Relaxed point defects in SiZnP2 (Pca21)

Each is one defect in a periodic cell, named by the atoms that it adds and removes. Nearby atoms may have rearranged, and its site needn't be the most stable one. Unless it was free, the lattice is the bulk crystal's, which may come from another functional.

Zn in place of one P atom (P63Si32Zn33, charge +3), loosely relaxed in r2SCAN:
128
Lattice="6.4626 -7.6001 0 -6.4626 -7.6001 0 0 0 -24.6524" pbc="T T T"
Zn 0.469 -10.406 -24.645
Zn 3.583 -8.721 -22.514
P 0.312 -14.168 -22.433
P -2.854 -8.601 -22.414
P 0.377 -6.61 -22.425
P 0.514 -10.511 -22.258
P -2.765 -4.712 -22.265
P 3.726 -4.621 -22.338
P 0.449 -2.935 -22.328
Si -3.863 -10.416 -21.572
Zn -0.643 -8.571 -21.554
Zn -3.895 -6.691 -21.553
Si -0.625 -12.328 -21.537
Si -0.637 -4.78 -21.533
Si 2.582 -10.577 -21.365
Zn 2.457 -6.315 -21.425
Zn -0.288 -0.932 -21.408
P -0.605 -12.43 -19.296
P -3.826 -10.422 -19.323
P -0.582 -4.854 -19.293
P 2.62 -10.477 -19.159
P -0.535 -8.514 -19.207
P -3.768 -6.753 -19.203
P 2.733 -6.807 -19.206
P -0.531 -0.94 -19.129
Zn -1.624 -10.471 -18.469
Si -1.632 -6.683 -18.47
Si 4.853 -6.669 -18.461
Zn 1.629 -4.79 -18.486
Zn 1.573 -12.455 -18.411
Si -4.834 -8.603 -18.448
Si 1.578 -8.612 -18.443
Zn -1.609 -2.926 -18.431
P -4.833 -8.642 -16.206
P 1.617 -8.636 -16.203
P -1.613 -6.607 -16.223
P 4.844 -6.61 -16.22
P 1.684 -12.322 -16.085
P -1.542 -10.533 -16.128
P 1.698 -4.728 -16.136
P -1.532 -2.939 -16.104
Zn 0.587 -14.292 -15.389
Si 0.581 -10.474 -15.391
Zn -2.619 -8.571 -15.391
Zn 3.834 -8.58 -15.391
Zn 0.596 -6.677 -15.392
Si -2.635 -4.776 -15.395
Si 3.824 -4.768 -15.401
Si 0.6 -2.888 -15.403
P 3.829 -4.812 -13.152
P 0.602 -2.817 -13.153
P 0.595 -10.408 -13.146
P -2.635 -4.814 -13.149
P 0.686 -14.321 -13.046
P -2.545 -8.508 -13.048
P 3.918 -8.509 -13.048
P 0.688 -6.715 -13.049
Zn -0.436 -12.362 -12.314
Zn -3.666 -10.461 -12.312
Zn 2.795 -10.46 -12.312
Si -0.398 -8.561 -12.325
Si -3.627 -6.663 -12.326
Si 2.835 -6.662 -12.326
Zn -0.435 -4.761 -12.313
Si -0.397 -0.969 -12.329
P -0.381 -8.609 -10.061
P -3.611 -6.597 -10.061
P 2.852 -6.596 -10.06
P -0.378 -1.016 -10.061
P -0.488 -12.297 -9.958
P -3.717 -10.511 -9.953
P 2.743 -10.509 -9.954
P -0.488 -4.696 -9.957
Zn 0.627 -14.25 -9.236
Si 0.602 -10.453 -9.237
Zn -2.606 -8.555 -9.233
Zn 3.856 -8.555 -9.236
Zn 0.627 -6.646 -9.237
Si 3.84 -4.751 -9.235
Si -2.624 -4.748 -9.236
Si 0.607 -2.856 -9.233
P 0.593 -10.388 -6.988
P -2.639 -4.808 -6.985
P 3.828 -4.809 -6.982
P 0.596 -2.782 -6.979
P 0.536 -14.311 -6.885
P -2.689 -8.486 -6.884
P 3.765 -8.485 -6.879
P 0.531 -6.703 -6.884
Zn 1.613 -12.344 -6.182
Zn -1.616 -10.451 -6.173
Si -4.827 -8.547 -6.173
Si 1.62 -8.546 -6.188
Si -1.609 -6.637 -6.17
Si 4.86 -6.643 -6.178
Zn 1.616 -4.746 -6.186
Zn -1.619 -2.848 -6.185
P -4.82 -8.577 -3.915
P 1.614 -8.59 -3.924
P -1.612 -6.572 -3.912
P 4.863 -6.567 -3.912
P 1.541 -12.271 -3.826
P -1.684 -10.482 -3.82
P 1.526 -4.643 -3.824
P -1.689 -2.884 -3.823
Zn 2.637 -6.608 -3.2
Zn -0.574 -0.935 -3.16
Si -0.586 -12.314 -3.113
Si -3.815 -10.42 -3.111
Si 2.635 -10.43 -3.137
Zn -0.595 -8.527 -3.097
Zn -3.818 -6.607 -3.091
Si -0.605 -4.723 -3.112
P -0.569 -12.354 -0.85
P -3.83 -10.348 -0.855
P 2.649 -10.328 -0.86
P 2.522 -6.575 -0.817
P -0.624 -4.781 -0.848
P -0.653 -0.868 -0.784
P -0.689 -8.477 -0.734
P -3.91 -6.65 -0.73
Si 3.649 -8.406 -0.252
Si 0.404 -14.215 -0.065
Si 0.388 -6.62 -0.062
Zn 3.697 -4.676 -0.057
Zn 0.437 -2.843 -0.055
Si -2.835 -8.507 -0.032
Zn -2.808 -4.687 0.001

Zn in place of one P atom (P63Si32Zn33, charge -1), relaxed in r2SCAN:
128
Lattice="6.4626 -7.6001 0 -6.4626 -7.6001 0 0 0 -24.6524" pbc="T T T"
Zn -2.797 -4.747 -24.647
Zn 3.66 -4.747 -24.644
Zn 0.428 -2.846 -24.647
P 0.377 -14.18 -22.406
P -2.859 -8.613 -22.401
P 3.603 -8.611 -22.402
P 0.382 -6.583 -22.409
P 0.487 -10.516 -22.301
P -2.739 -4.683 -22.288
P 3.715 -4.683 -22.284
P 0.488 -2.907 -22.288
Si -0.621 -12.347 -21.568
Si -3.852 -10.45 -21.558
Si 2.609 -10.452 -21.571
Zn -0.629 -8.557 -21.597
Zn -3.862 -6.645 -21.576
Zn 2.602 -6.646 -21.56
Si -0.609 -4.749 -21.572
Zn -0.632 -0.944 -21.585
P -0.596 -12.398 -19.324
P -3.82 -10.382 -19.308
P 2.658 -10.38 -19.329
P -0.501 -8.505 -19.255
P -0.582 -4.812 -19.335
P -3.739 -6.706 -19.236
P 2.715 -6.707 -19.207
P -0.496 -0.848 -19.242
Zn -1.574 -2.816 -18.556
Zn 1.617 -12.34 -18.526
Zn -1.606 -10.441 -18.476
Si 1.62 -8.554 -18.492
Si -4.834 -8.534 -18.496
Si -1.596 -6.672 -18.536
Si 4.851 -6.636 -18.488
Zn 1.617 -4.746 -18.48
P -1.6 -6.59 -16.314
P 1.717 -12.285 -16.196
P -4.819 -8.597 -16.242
P 1.624 -8.603 -16.233
P 4.871 -6.569 -16.231
P -1.51 -2.872 -16.242
P -1.506 -10.503 -16.121
P 1.691 -4.679 -16.127
Si -2.576 -4.732 -15.511
Si 0.58 -2.828 -15.451
Zn 0.637 -14.227 -15.394
Si 0.639 -10.474 -15.414
Zn 3.85 -8.556 -15.432
Zn -2.605 -8.533 -15.394
Zn 0.573 -6.644 -15.409
Si 3.829 -4.732 -15.418
Zn -2.747 -4.827 -13.234
P 3.826 -4.785 -13.161
P 0.564 -2.738 -13.185
P 0.73 -10.419 -13.143
P 3.861 -8.435 -13.071
P 0.709 -14.307 -13.032
P -2.551 -8.604 -13.033
P 0.571 -6.64 -13.038
Si 2.774 -6.604 -12.364
Si -0.445 -0.895 -12.352
Zn -0.419 -12.342 -12.333
Zn -3.705 -10.486 -12.32
Si -0.387 -8.597 -12.349
Si -3.601 -6.737 -12.282
Zn 2.983 -10.408 -12.224
Zn -0.48 -4.565 -12.2
P -0.399 -8.636 -10.066
P 2.816 -6.593 -10.081
P -0.423 -1.029 -10.074
P -0.521 -12.302 -9.95
P -3.669 -6.653 -10.009
P -3.766 -10.524 -9.95
P 2.705 -10.517 -9.896
P -0.529 -4.704 -9.882
Zn 0.583 -14.272 -9.229
Si 0.581 -10.465 -9.22
Zn -2.62 -8.578 -9.223
Zn 3.833 -8.552 -9.237
Zn 0.606 -6.674 -9.232
Si -2.68 -4.788 -9.225
Si 3.81 -4.757 -9.245
Si 0.572 -2.853 -9.218
P 0.547 -10.402 -6.964
P -2.676 -4.835 -6.968
P 3.787 -4.831 -6.986
P 0.555 -2.785 -6.968
P 0.483 -14.319 -6.867
P -2.735 -8.512 -6.859
P 3.72 -8.496 -6.874
P 0.49 -6.725 -6.869
Zn 1.582 -12.358 -6.154
Zn -1.655 -10.477 -6.151
Si -4.872 -8.554 -6.156
Si 1.585 -8.565 -6.159
Si -1.646 -6.664 -6.153
Si 4.813 -6.658 -6.154
Zn 1.581 -4.752 -6.167
Zn -1.657 -2.868 -6.163
P -4.882 -8.615 -3.898
P 1.582 -8.617 -3.901
P -1.65 -6.594 -3.896
P 4.809 -6.589 -3.898
P 1.505 -12.292 -3.799
P -1.725 -10.515 -3.802
P 1.505 -4.69 -3.809
P -1.723 -2.912 -3.806
Si -0.626 -12.348 -3.087
Si -3.856 -10.454 -3.089
Si 2.609 -10.453 -3.089
Zn -0.63 -8.554 -3.077
Zn -3.862 -6.65 -3.075
Zn 2.6 -6.649 -3.08
Si -0.623 -4.748 -3.092
Zn -0.631 -0.951 -3.076
P -0.612 -12.405 -0.837
P -3.847 -10.402 -0.837
P 2.62 -10.4 -0.836
P -0.606 -4.804 -0.838
P -0.717 -8.497 -0.725
P -3.938 -6.698 -0.725
P 2.524 -6.696 -0.73
P -0.715 -0.894 -0.724
Si 0.38 -14.248 -0.014
Zn 0.428 -10.45 -0.004
Si -2.859 -8.549 -0.013
Si 3.606 -8.544 -0.014
Si 0.382 -6.653 -0.018

Zn in place of one P atom (P63Si32Zn33, charge -3), loosely relaxed in r2SCAN:
128
Lattice="6.4626 -7.6001 0 -6.4626 -7.6001 0 0 0 -24.6524" pbc="T T T"
Zn -2.8 -4.749 -24.648
Zn 3.66 -4.749 -24.647
Zn 0.431 -2.849 -24.649
P 0.375 -14.185 -22.409
P -2.854 -8.614 -22.405
P 3.608 -8.612 -22.408
P 0.379 -6.589 -22.411
P 0.489 -10.524 -22.304
P -2.742 -4.688 -22.287
P 3.707 -4.689 -22.29
P 0.488 -2.911 -22.287
Si -0.627 -12.353 -21.566
Si -3.852 -10.45 -21.563
Si 2.608 -10.453 -21.571
Zn -0.628 -8.561 -21.593
Zn 2.599 -6.65 -21.56
Zn -3.865 -6.647 -21.568
Si -0.612 -4.754 -21.568
Zn -0.633 -0.945 -21.581
P -0.591 -12.403 -19.32
P -3.824 -10.379 -19.31
P 2.656 -10.387 -19.325
P -0.502 -8.505 -19.251
P -0.583 -4.817 -19.331
P -3.738 -6.708 -19.227
P 2.716 -6.714 -19.206
P -0.503 -0.854 -19.234
Zn 1.613 -12.341 -18.498
Zn -1.609 -10.445 -18.471
Si 1.619 -8.561 -18.481
Si -4.84 -8.534 -18.483
Si -1.598 -6.673 -18.514
Si 4.85 -6.636 -18.475
Zn 1.619 -4.748 -18.474
Zn -1.578 -2.827 -18.53
P -1.606 -6.56 -16.292
P 1.715 -12.283 -16.177
P -4.824 -8.596 -16.233
P 1.621 -8.606 -16.227
P 4.866 -6.571 -16.22
P -1.517 -2.887 -16.218
P -1.515 -10.496 -16.12
P 1.694 -4.674 -16.126
Zn 0.634 -14.222 -15.363
Si 0.627 -10.474 -15.396
Zn 3.851 -8.567 -15.412
Zn -2.605 -8.509 -15.388
Zn 0.573 -6.638 -15.395
Si -2.591 -4.722 -15.417
Si 3.829 -4.73 -15.406
Si 0.578 -2.829 -15.428
Zn -2.649 -4.806 -13.159
P 3.816 -4.795 -13.153
P 0.61 -2.762 -13.173
P 0.653 -10.394 -13.129
P 3.887 -8.523 -13.058
P 0.66 -14.332 -13.007
P -2.572 -8.525 -13.033
P 0.659 -6.663 -13.032
Si -0.422 -8.555 -12.365
Si 2.833 -6.67 -12.374
Si -0.457 -0.955 -12.358
Zn -0.436 -12.351 -12.336
Zn -3.667 -10.455 -12.335
Zn 2.866 -10.447 -12.26
Si -3.638 -6.661 -12.311
Zn -0.433 -4.664 -12.267
P -0.407 -8.625 -10.076
P 2.834 -6.605 -10.091
P -0.418 -1.042 -10.077
P -3.76 -10.525 -9.953
P -3.676 -6.64 -10.03
P -0.52 -12.302 -9.95
P 2.698 -10.518 -9.914
P -0.512 -4.702 -9.927
Zn 0.618 -6.66 -9.261
Si -2.663 -4.782 -9.261
Si 3.81 -4.761 -9.253
Zn 0.586 -14.277 -9.233
Si 0.581 -10.457 -9.234
Zn -2.629 -8.566 -9.239
Zn 3.838 -8.565 -9.243
Si 0.576 -2.872 -9.226
P 0.541 -10.391 -6.972
P -2.67 -4.825 -6.994
P 3.784 -4.823 -6.989
P 0.562 -2.777 -6.971
P 0.484 -14.31 -6.864
P -2.742 -8.503 -6.869
P 3.717 -8.491 -6.876
P 0.49 -6.716 -6.882
Zn 1.59 -12.345 -6.168
Zn -1.655 -10.465 -6.156
Si 1.581 -8.556 -6.167
Si -4.877 -8.549 -6.155
Si -1.647 -6.655 -6.166
Si 4.813 -6.651 -6.157
Zn 1.577 -4.744 -6.166
Zn -1.649 -2.863 -6.174
P -4.879 -8.608 -3.892
P 1.581 -8.614 -3.904
P -1.653 -6.587 -3.905
P 4.808 -6.587 -3.901
P 1.505 -12.286 -3.807
P -1.724 -10.509 -3.806
P 1.504 -4.682 -3.806
P -1.721 -2.907 -3.813
Si -0.625 -12.344 -3.098
Si -3.851 -10.445 -3.083
Si 2.612 -10.45 -3.091
Zn -0.634 -8.55 -3.082
Zn -3.858 -6.643 -3.075
Zn 2.6 -6.646 -3.085
Si -0.625 -4.744 -3.098
Zn -0.633 -0.951 -3.077
P -0.611 -12.409 -0.842
P -3.847 -10.4 -0.835
P 2.619 -10.399 -0.839
P -0.608 -4.804 -0.838
P -0.715 -8.493 -0.727
P -3.937 -6.691 -0.725
P 2.527 -6.691 -0.733
P -0.714 -0.894 -0.724
Si 0.382 -14.251 -0.01
Zn 0.429 -10.454 -0.012
Si -2.857 -8.545 -0.02
Si 3.61 -8.539 -0.023
Si 0.387 -6.65 -0.017

Zn in place of one P atom (P63Si32Zn33, charge +2, atomic moments summing to 0.6 μB), relaxed in r2SCAN:
128
Lattice="6.4626 -7.6001 0 -6.4626 -7.6001 0 0 0 -24.6524" pbc="T T T"
Zn 0.47 -10.403 -24.642
Zn -2.802 -4.667 -24.644
Zn 3.557 -8.739 -22.515
P 0.315 -14.168 -22.436
P -2.858 -8.605 -22.411
P 0.384 -6.616 -22.425
P 0.515 -10.517 -22.255
P -2.763 -4.72 -22.258
P 3.726 -4.621 -22.336
P 0.441 -2.933 -22.326
Si -3.87 -10.421 -21.575
Zn -0.642 -8.576 -21.555
Zn -3.893 -6.689 -21.554
Si -0.623 -12.33 -21.538
Si -0.636 -4.786 -21.538
Si 2.593 -10.564 -21.362
Zn 2.468 -6.325 -21.431
Zn -0.304 -0.926 -21.413
P -0.611 -12.439 -19.296
P -3.831 -10.427 -19.324
P -0.588 -4.855 -19.296
P 2.608 -10.495 -19.154
P -0.538 -8.519 -19.205
P -3.772 -6.763 -19.202
P 2.731 -6.817 -19.206
P -0.535 -0.944 -19.131
Zn -1.627 -10.477 -18.468
Si -1.634 -6.686 -18.469
Si 4.85 -6.676 -18.461
Zn 1.625 -4.8 -18.49
Zn 1.567 -12.463 -18.407
Si -4.838 -8.61 -18.445
Si 1.578 -8.625 -18.442
Zn -1.621 -2.926 -18.43
P -4.836 -8.65 -16.203
P 1.613 -8.64 -16.202
P -1.615 -6.609 -16.222
P 4.841 -6.614 -16.22
P 1.681 -12.332 -16.083
P -1.54 -10.538 -16.124
P 1.698 -4.731 -16.139
P -1.533 -2.946 -16.101
Zn 0.587 -14.298 -15.384
Si 0.584 -10.483 -15.388
Zn -2.618 -8.575 -15.388
Zn 3.832 -8.585 -15.391
Zn 0.596 -6.679 -15.389
Si -2.641 -4.781 -15.386
Si 3.824 -4.773 -15.398
Si 0.599 -2.895 -15.396
P 0.598 -10.409 -13.144
P -2.631 -4.819 -13.141
P 3.833 -4.816 -13.15
P 0.607 -2.818 -13.147
P 0.691 -14.325 -13.042
P -2.536 -8.509 -13.045
P 3.926 -8.511 -13.047
P 0.695 -6.717 -13.045
Zn -0.434 -12.364 -12.313
Zn -3.661 -10.461 -12.312
Zn 2.797 -10.461 -12.313
Si -0.393 -8.561 -12.324
Si -3.626 -6.669 -12.324
Si 2.839 -6.667 -12.328
Zn -0.433 -4.764 -12.311
Si -0.393 -0.97 -12.327
P -0.381 -8.616 -10.06
P -3.611 -6.593 -10.06
P 2.851 -6.592 -10.062
P -0.38 -1.021 -10.06
P -0.485 -12.295 -9.955
P -3.715 -10.514 -9.953
P 2.746 -10.513 -9.952
P -0.484 -4.694 -9.954
Zn 0.629 -14.251 -9.242
Si 0.614 -10.454 -9.239
Zn -2.604 -8.554 -9.239
Zn 3.858 -8.554 -9.24
Zn 0.629 -6.65 -9.24
Si 3.849 -4.75 -9.242
Si -2.613 -4.749 -9.239
Si 0.616 -2.855 -9.238
P 0.593 -10.387 -6.988
P -2.639 -4.81 -6.988
P 3.827 -4.807 -6.99
P 0.593 -2.775 -6.986
P 0.535 -14.306 -6.888
P -2.692 -8.481 -6.887
P 3.762 -8.479 -6.882
P 0.529 -6.705 -6.886
Zn 1.617 -12.341 -6.179
Zn -1.616 -10.448 -6.179
Si -4.826 -8.541 -6.182
Si 1.623 -8.546 -6.187
Si -1.606 -6.637 -6.172
Si 4.861 -6.637 -6.183
Zn 1.614 -4.741 -6.2
Zn -1.62 -2.846 -6.189
P -4.826 -8.573 -3.924
P 1.612 -8.587 -3.925
P -1.612 -6.566 -3.911
P 4.857 -6.555 -3.92
P 1.543 -12.261 -3.82
P -1.688 -10.48 -3.823
P 1.525 -4.635 -3.839
P -1.691 -2.881 -3.828
Zn 2.63 -6.599 -3.197
Zn -0.579 -0.923 -3.164
Si -0.584 -12.308 -3.111
Si -3.819 -10.415 -3.117
Si 2.639 -10.42 -3.122
Zn -0.595 -8.525 -3.097
Zn -3.819 -6.606 -3.093
Si -0.601 -4.716 -3.115
P -3.835 -10.339 -0.858
P 2.652 -10.307 -0.85
P -0.618 -4.777 -0.851
P -0.573 -12.352 -0.848
P 2.522 -6.57 -0.828
P -0.655 -0.853 -0.798
P -0.69 -8.47 -0.732
P -3.902 -6.635 -0.728
Si 3.657 -8.383 -0.207
Si 0.409 -14.213 -0.067
Si 0.397 -6.615 -0.062
Zn 3.688 -4.672 -0.057
Zn 0.43 -2.829 -0.056
Si -2.837 -8.5 -0.031

Zn in place of one P atom (P63Si32Zn33, charge -2, atomic moments summing to 0.4 μB), relaxed in r2SCAN:
128
Lattice="6.4626 -7.6001 0 -6.4626 -7.6001 0 0 0 -24.6524" pbc="T T T"
Zn -2.799 -4.747 -24.646
Zn 3.658 -4.745 -24.644
Zn 0.43 -2.846 -24.645
P 0.376 -14.178 -22.404
P -2.856 -8.615 -22.398
P 3.606 -8.614 -22.399
P 0.38 -6.581 -22.407
P 0.486 -10.519 -22.299
P -2.743 -4.683 -22.287
P 3.71 -4.681 -22.285
P 0.485 -2.908 -22.286
Si -0.626 -12.348 -21.561
Si 2.606 -10.452 -21.561
Si -3.855 -10.448 -21.552
Zn -0.626 -8.557 -21.585
Zn -3.862 -6.647 -21.564
Zn 2.603 -6.647 -21.557
Si -0.614 -4.749 -21.563
Zn -0.63 -0.943 -21.572
P -0.596 -12.402 -19.32
P -3.824 -10.378 -19.305
P 2.654 -10.382 -19.321
P -0.585 -4.814 -19.33
P -0.502 -8.504 -19.249
P -3.741 -6.706 -19.227
P 2.712 -6.711 -19.206
P -0.502 -0.852 -19.232
Zn 1.612 -12.34 -18.5
Zn -1.608 -10.443 -18.47
Si 1.617 -8.556 -18.477
Si -4.84 -8.532 -18.481
Si -1.599 -6.672 -18.516
Si 4.846 -6.637 -18.475
Zn 1.616 -4.746 -18.474
Zn -1.579 -2.822 -18.53
P -1.607 -6.565 -16.298
P 1.718 -12.279 -16.182
P -4.823 -8.596 -16.232
P 1.622 -8.604 -16.223
P 4.865 -6.569 -16.223
P -1.513 -2.881 -16.221
P -1.513 -10.498 -16.12
P 1.694 -4.674 -16.127
Zn 0.635 -14.22 -15.375
Si 0.629 -10.473 -15.397
Zn 3.851 -8.564 -15.413
Zn -2.604 -8.517 -15.388
Zn 0.573 -6.636 -15.397
Si -2.588 -4.722 -15.44
Si 3.828 -4.728 -15.406
Si 0.581 -2.829 -15.428
Zn -2.7 -4.823 -13.183
P 3.819 -4.793 -13.154
P 0.593 -2.766 -13.172
P 0.664 -10.394 -13.132
P 3.882 -8.501 -13.058
P 0.672 -14.326 -13.017
P -2.571 -8.546 -13.032
P 0.639 -6.651 -13.034
Si -0.416 -8.558 -12.367
Si 2.816 -6.655 -12.376
Si -0.449 -0.94 -12.362
Zn -0.432 -12.348 -12.34
Zn -3.68 -10.464 -12.335
Zn 2.892 -10.44 -12.262
Si -3.638 -6.686 -12.299
Zn -0.489 -4.638 -12.263
P -0.402 -8.628 -10.076
P 2.832 -6.604 -10.091
P -0.415 -1.038 -10.079
P -0.515 -12.301 -9.951
P -3.76 -10.524 -9.954
P -3.67 -6.642 -10.02
P 2.701 -10.514 -9.917
P -0.514 -4.704 -9.922
Zn 0.617 -6.663 -9.259
Si -2.664 -4.778 -9.258
Si 3.814 -4.761 -9.26
Zn 0.589 -14.276 -9.234
Si 0.585 -10.457 -9.234
Zn -2.622 -8.57 -9.237
Zn 3.84 -8.562 -9.247
Si 0.575 -2.869 -9.232
P 0.547 -10.399 -6.97
P -2.666 -4.829 -6.991
P 3.792 -4.826 -6.995
P 0.567 -2.781 -6.977
P 0.486 -14.316 -6.864
P -2.734 -8.51 -6.864
P 3.721 -8.496 -6.877
P 0.493 -6.722 -6.881
Zn 1.595 -12.352 -6.169
Zn -1.651 -10.473 -6.154
Si -4.87 -8.552 -6.159
Si 1.585 -8.563 -6.17
Si -1.645 -6.658 -6.169
Si 4.813 -6.655 -6.164
Zn 1.587 -4.75 -6.179
Zn -1.645 -2.867 -6.178
P -4.88 -8.612 -3.897
P 1.582 -8.616 -3.907
P -1.648 -6.589 -3.905
P 4.81 -6.587 -3.904
P 1.508 -12.29 -3.807
P -1.725 -10.517 -3.801
P 1.508 -4.689 -3.815
P -1.721 -2.913 -3.814
Si -0.621 -12.349 -3.091
Si -3.856 -10.451 -3.091
Si 2.611 -10.451 -3.096
Zn -0.631 -8.552 -3.084
Zn -3.859 -6.648 -3.077
Zn 2.601 -6.649 -3.085
Si -0.62 -4.748 -3.096
Zn -0.632 -0.951 -3.083
P -0.612 -12.404 -0.837
P -3.845 -10.397 -0.838
P 2.624 -10.397 -0.841
P -0.607 -4.803 -0.839
P -0.714 -8.496 -0.729
P -3.94 -6.699 -0.724
P 2.523 -6.697 -0.732
P -0.714 -0.894 -0.728
Si 0.377 -14.248 -0.011
Zn 0.432 -10.45 -0.003
Si -2.855 -8.547 -0.01
Si 3.608 -8.542 -0.011
Si 0.381 -6.651 -0.015

Zn in place of one Si atom (P64Si31Zn33, charge -2), relaxed in r2SCAN:
128
Lattice="6.4626 -7.6001 0 -6.4626 -7.6001 0 0 0 -24.6524" pbc="T T T"
Zn 0.437 -10.451 -24.636
Si -2.843 -8.548 -24.649
Zn -2.79 -4.75 -24.64
Zn 3.672 -4.748 -24.639
Zn 0.438 -2.849 -24.635
P 0.379 -14.185 -22.393
P -2.851 -8.615 -22.389
P 3.611 -8.619 -22.392
P 0.379 -6.589 -22.394
P 0.496 -10.52 -22.283
P -2.733 -4.693 -22.286
P 3.718 -4.687 -22.284
P 0.489 -2.915 -22.279
Zn -0.622 -8.563 -21.557
Zn 2.603 -6.652 -21.553
Zn -0.628 -0.951 -21.553
Si -0.621 -12.351 -21.548
Si -3.851 -10.453 -21.546
Si 2.621 -10.464 -21.544
Zn -3.858 -6.648 -21.542
Si -0.611 -4.755 -21.537
P -0.59 -12.41 -19.313
P -3.824 -10.376 -19.304
P 2.668 -10.397 -19.308
P -0.583 -4.825 -19.305
P -0.502 -8.512 -19.23
P -3.729 -6.708 -19.204
P 2.707 -6.726 -19.209
P -0.506 -0.866 -19.22
Zn 1.615 -12.348 -18.453
Zn -1.61 -10.451 -18.472
Si 1.623 -8.578 -18.474
Si -4.84 -8.527 -18.471
Si -1.587 -6.688 -18.452
Si 4.839 -6.646 -18.483
Zn 1.624 -4.752 -18.477
Zn -1.57 -2.833 -18.465
P -1.552 -6.619 -16.265
P -4.811 -8.567 -16.223
P 1.648 -8.645 -16.227
P 4.824 -6.584 -16.232
P -1.481 -2.875 -16.161
P 1.641 -12.278 -16.148
P -1.572 -10.495 -16.125
P 1.691 -4.668 -16.13
Si 0.573 -10.492 -15.461
Zn 0.616 -6.67 -15.461
Si 0.586 -2.802 -15.456
Zn 0.588 -14.204 -15.429
Zn 3.88 -8.589 -15.436
Zn -2.595 -8.505 -15.442
Zn -2.624 -4.748 -15.42
Si 3.816 -4.741 -15.441
P 0.601 -10.39 -13.181
P 3.828 -4.81 -13.173
P 0.597 -2.795 -13.176
P -2.54 -8.478 -13.056
P 3.929 -8.512 -13.056
P 0.7 -6.704 -13.071
P -2.636 -4.81 -13.09
P 0.707 -14.309 -13.047
Zn -0.433 -12.351 -12.365
Zn -3.668 -10.441 -12.367
Si -0.395 -8.551 -12.365
Si 2.838 -6.667 -12.364
Si -0.387 -0.952 -12.353
Zn 2.797 -10.483 -12.32
Si -3.607 -6.618 -12.313
Zn -0.457 -4.757 -12.333
P -0.385 -8.62 -10.074
P 2.852 -6.586 -10.076
P -0.385 -1.019 -10.065
P -0.487 -12.293 -9.969
P -3.719 -10.517 -9.966
P -3.623 -6.601 -10.033
P 2.733 -10.511 -9.933
P -0.479 -4.689 -9.942
Zn 0.63 -6.654 -9.252
Si 3.852 -4.749 -9.253
Zn 0.626 -14.252 -9.237
Si 0.609 -10.452 -9.241
Zn -2.603 -8.559 -9.24
Zn 3.857 -8.551 -9.249
Si -2.615 -4.754 -9.242
Si 0.616 -2.852 -9.244
P 0.582 -10.39 -6.98
P -2.641 -4.814 -6.979
P 3.821 -4.814 -6.988
P 0.592 -2.787 -6.984
P 0.518 -14.314 -6.869
P -2.708 -8.491 -6.869
P 3.751 -8.488 -6.877
P 0.526 -6.717 -6.879
Zn 1.612 -12.347 -6.163
Zn -1.62 -10.455 -6.157
Si -4.844 -8.554 -6.162
Si 1.617 -8.558 -6.164
Si -1.611 -6.646 -6.165
Si 4.845 -6.646 -6.162
Zn 1.612 -4.747 -6.166
Zn -1.617 -2.853 -6.164
P -4.863 -8.616 -3.901
P 1.6 -8.618 -3.903
P -1.63 -6.585 -3.905
P 4.828 -6.584 -3.903
P 1.531 -12.286 -3.803
P -1.7 -10.515 -3.803
P 1.532 -4.686 -3.805
P -1.697 -2.913 -3.806
Si -0.599 -12.349 -3.085
Si -3.831 -10.449 -3.082
Si 2.634 -10.449 -3.084
Zn -0.616 -8.548 -3.073
Zn -3.845 -6.65 -3.073
Zn 2.614 -6.651 -3.072
Si -0.597 -4.748 -3.086
Zn -0.617 -0.947 -3.072
P -0.595 -12.406 -0.834
P -3.831 -10.398 -0.831
P 2.63 -10.399 -0.832
P -0.595 -4.806 -0.835
P -0.702 -8.496 -0.722
P -3.929 -6.704 -0.723
P 2.533 -6.701 -0.722
P -0.701 -0.895 -0.721
Si 0.391 -14.251 0.002
Si 3.619 -8.547 0.001
Si 0.391 -6.652 0.001
